Relaxed crystal structures

CuZrTe2 (P3m1), relaxed in r2SCAN+rVV10:
{"group": "P3m1", "cell": {"a": 4.133, "c": 6.845}, "sites": [["Zr", "1a", 0, 0, 0], ["Te", "1b", "1/3", "2/3", 0.2671], ["Te", "1c", "2/3", "1/3", 0.7553], ["Cu", "1c", "2/3", "1/3", 0.3812]]}

CuZrTe2 (P-3m1), relaxed in r2SCAN+rVV10:
{"group": "P-3m1", "cell": {"a": 4.037, "c": 6.536}, "sites": [["Zr", "1a", 0, 0, 0], ["Te", "2d", "1/3", "2/3", 0.2721], ["Cu", "1b", 0, 0, 0.5]]}

LiZrTe2 (P-3m1), relaxed in r2SCAN+rVV10:
{"group": "P-3m1", "cell": {"a": 4.012, "c": 7.084}, "sites": [["Zr", "1a", 0, 0, 0], ["Te", "2d", "1/3", "2/3", 0.2532], ["Li", "1b", 0, 0, 0.5]]}

KZrTe2 (R-3m), relaxed in r2SCAN+rVV10:
{"group": "R-3m", "cell": {"a": 4.157, "c": 24.854}, "sites": [["Zr", "3a", 0, 0, 0], ["K", "3b", 0, 0, 0.5], ["Te", "6c", 0, 0, 0.2643]]}

TlZrTe2 (R-3m), relaxed in r2SCAN+rVV10:
{"group": "R-3m", "cell": {"a": 4.044, "c": 25.514}, "sites": [["Zr", "3a", 0, 0, 0], ["Tl", "3b", 0, 0, 0.5], ["Te", "6c", 0, 0, 0.2637]]}

TlZrTe2 (R3m), no spin, relaxed in r2SCAN+rVV10:
{"group": "R3m", "cell": {"a": 3.984, "c": 26.332}, "sites": [["Zr", "3a", 0, 0, 0], ["Te", "3a", 0, 0, 0.4017], ["Te", "3a", 0, 0, 0.5985], ["Tl", "3a", 0, 0, 0.1641]]}

TlZrTe2 (R3m), relaxed in r2SCAN+rVV10:
{"group": "R3m", "cell": {"a": 3.984, "c": 26.332}, "sites": [["Zr", "3a", 0, 0, 0], ["Te", "3a", 0, 0, 0.4017], ["Te", "3a", 0, 0, 0.5985], ["Tl", "3a", 0, 0, 0.1641]]}

InZrTe2 (R3m), relaxed in r2SCAN+rVV10:
{"group": "R3m", "cell": {"a": 3.944, "c": 25.972}, "sites": [["Zr", "3a", 0, 0, 0], ["Te", "3a", 0, 0, 0.404], ["Te", "3a", 0, 0, 0.5969], ["In", "3a", 0, 0, 0.1638]]}
